Relaxed surfaces of Co4AlGe3 (R3)

Miller indices refer to the conventional cell with roughly a = 6.5 Å, c = 8.1 Å. A slab's termination, or an adsorbate's site, needn't be the most stable one. Unless it was free, the lattice is the bulk crystal's, which may come from another functional.

A (10-11) slab (3 Al, 12 Co and 9 Ge atoms, net moment 8.9 μB), relaxed in r2SCAN with the first 8 atoms held:
24
Lattice="4.5971 0 0 -0.0578 4.5968 0 0 0 26.5554" pbc="T T F"
Co 3.471 3.389 11.606
Ge 4.462 0.997 11.755
Al 1.244 3.311 12.568
Co 2.233 1.096 12.658
Co 4.49 0.106 13.943
Ge 3.541 2.515 13.987
Ge 2.069 0.161 14.86
Co 1.136 2.379 14.949
Ge 4.422 0.97 7.051
Co 3.557 3.343 7.205
Al 1.272 3.316 7.848
Co 2.235 1.068 8.096
Co 4.541 0.082 9.375
Ge 3.616 2.445 9.395
Ge 2.121 0.098 10.246
Co 1.194 2.331 10.362
Co 3.423 3.436 16.179
Ge 4.402 1.07 16.388
Co 2.175 1.137 17.202
Al 1.213 3.392 17.169
Co 4.337 0.109 18.531
Ge 3.442 2.47 18.748
Co 1.116 2.455 19.379
Ge 1.862 0.21 19.547

A (10-11) slab (3 Al, 12 Co and 9 Ge atoms, net moment 9.1 μB), relaxed in r2SCAN with the first 8 atoms held:
24
Lattice="4.5971 0 0 -0.0578 4.5968 0 0 0 26.5246" pbc="T T F"
Co 4.547 0.049 11.606
Ge 3.599 2.458 11.65
Ge 2.126 0.104 12.524
Co 1.194 2.322 12.613
Co 3.471 3.389 13.866
Ge 4.462 0.997 14.015
Al 1.244 3.311 14.828
Co 2.233 1.096 14.918
Ge 3.81 2.382 6.962
Co 4.548 0.037 7.191
Ge 2.164 4.57 7.78
Co 1.339 2.233 8.032
Co 3.521 3.299 9.304
Ge 4.494 0.958 9.418
Al 1.297 3.262 10.204
Co 2.281 1.029 10.348
Co 4.48 0.094 16.187
Ge 3.531 2.483 16.307
Ge 2.055 0.165 17.098
Co 1.106 2.417 17.169
Co 3.437 3.452 18.474
Ge 4.534 1.147 19.022
Co 2.269 1.259 19.239
Al 1.2 3.518 19.392

A (01-12) slab (4 Al, 16 Co and 12 Ge atoms, net moment 11.9 μB), relaxed in r2SCAN with the first 13 atoms held:
32
Lattice="4.5971 0 0 0 6.4603 0 0 0 26.671" pbc="T T F"
Ge 4.404 5.413 10.902
Co 2.175 4.84 11.608
Co 4.432 3.23 11.806
Co 3.413 0.739 12.5
Ge 2.011 2.616 12.49
Al 1.187 0 13.12
Ge 3.483 4.892 13.551
Co 1.078 4.111 14.13
Ge 4.346 2.182 14.173
Co 2.117 1.61 14.878
Co 4.374 0 15.077
Co 3.355 3.969 15.771
Ge 1.953 5.846 15.761
Ge 3.411 4.34 6.944
Ge 4.524 2.039 7.572
Co 1.121 4.082 7.69
Co 2.222 1.711 8.368
Co 4.443 6.321 8.491
Ge 2.087 5.889 9.024
Co 3.445 3.969 9.322
Al 1.231 3.244 9.901
Ge 3.554 1.658 10.268
Co 1.142 0.863 10.844
Al 1.141 3.248 16.417
Ge 3.429 1.66 16.768
Co 1.006 0.874 17.301
Ge 4.289 5.346 17.696
Co 2.036 4.95 18.184
Co 4.37 3.077 18.362
Co 3.262 0.738 18.903
Ge 2.041 2.755 19.102
Al 0.972 0.388 19.639

A (11-20) slab (4 Al, 16 Co and 12 Ge atoms, net moment 11.9 μB), relaxed in r2SCAN with the first 12 atoms held:
32
Lattice="4.5971 0 0 0.1157 6.5411 0 0 0 26.5068" pbc="T T F"
Al 3.237 1.303 10.854
Co 4.647 3.259 10.854
Co 1.01 0.683 11.593
Co 3.403 5.583 11.735
Co 2.306 3.061 12.464
Ge 0.998 5.004 12.516
Ge 0.078 2.355 13.037
Ge 2.413 0.673 13.47
Al 3.295 4.573 14.084
Co 4.705 6.53 14.084
Co 1.068 3.953 14.823
Co 3.345 2.313 14.965
Ge 2.311 0.371 6.982
Al 3.365 4.474 7.619
Co 4.694 6.513 7.701
Co 1.069 4.081 8.415
Co 3.3 2.203 8.493
Ge 0.948 1.803 9.039
Co 2.349 6.321 9.312
Ge 0.146 5.672 9.867
Ge 2.479 3.93 10.237
Co 2.376 6.353 15.703
Ge 0.94 1.735 15.775
Ge 0.151 5.631 16.286
Ge 2.472 3.95 16.647
Co 4.632 3.277 17.244
Al 3.256 1.273 17.486
Co 1.002 0.836 18.105
Co 3.409 5.484 18.182
Co 2.281 3.13 18.835
Ge 1.111 5.203 19.016
Ge 4.57 2.704 19.533

A (21-31) slab (6 Al, 24 Co and 18 Ge atoms, net moment 18.1 μB), relaxed in r2SCAN with the first 16 atoms held:
48
Lattice="4.5971 0 0 0.1735 10.3296 0 0 0 24.9377" pbc="T T F"
Co 2.306 1.394 11.134
Al 3.353 6.44 11.101
Co 3.403 4.018 11.231
Ge 2.586 9.141 11.343
Ge 0.078 0.545 11.458
Co 1.126 5.62 11.609
Co 0.165 8.299 11.713
Ge 0.998 3.224 11.791
Al 3.295 2.324 13.146
Co 2.422 7.607 13.18
Co 3.519 10.231 13.276
Ge 2.529 5.024 13.389
Ge 0.193 6.758 13.503
Co 1.068 1.504 13.655
Co 0.108 4.182 13.758
Ge 1.114 9.437 13.837
Al 3.364 4.356 7.016
Ge 2.513 6.916 7.151
Ge 4.667 8.889 7.233
Co 2.364 9.48 7.233
Co 3.335 1.945 7.278
Ge 0.973 1.203 7.456
Co 1.058 3.577 7.587
Co 0.137 6.216 7.707
Al 3.261 0.248 9.047
Co 2.355 5.523 9.129
Co 3.425 8.118 9.188
Ge 2.467 2.911 9.306
Ge 0.14 4.669 9.441
Co 1.186 9.763 9.588
Co 0.084 2.089 9.68
Ge 1.051 7.4 9.669
Co 2.39 3.504 15.198
Co 3.461 6.102 15.303
Al 3.41 8.501 15.254
Ge 2.435 0.924 15.446
Ge 0.117 2.625 15.525
Co 1.172 7.745 15.666
Co 0.018 0.073 15.772
Ge 1.091 5.334 15.912
Co 2.46 9.715 17.212
Co 3.347 2.024 17.333
Al 3.409 4.451 17.368
Co 1.133 3.492 17.511
Ge 2.479 7.105 17.629
Ge 0.203 8.959 17.646
Co 0.14 6.476 17.704
Ge 1.021 1.204 18.03
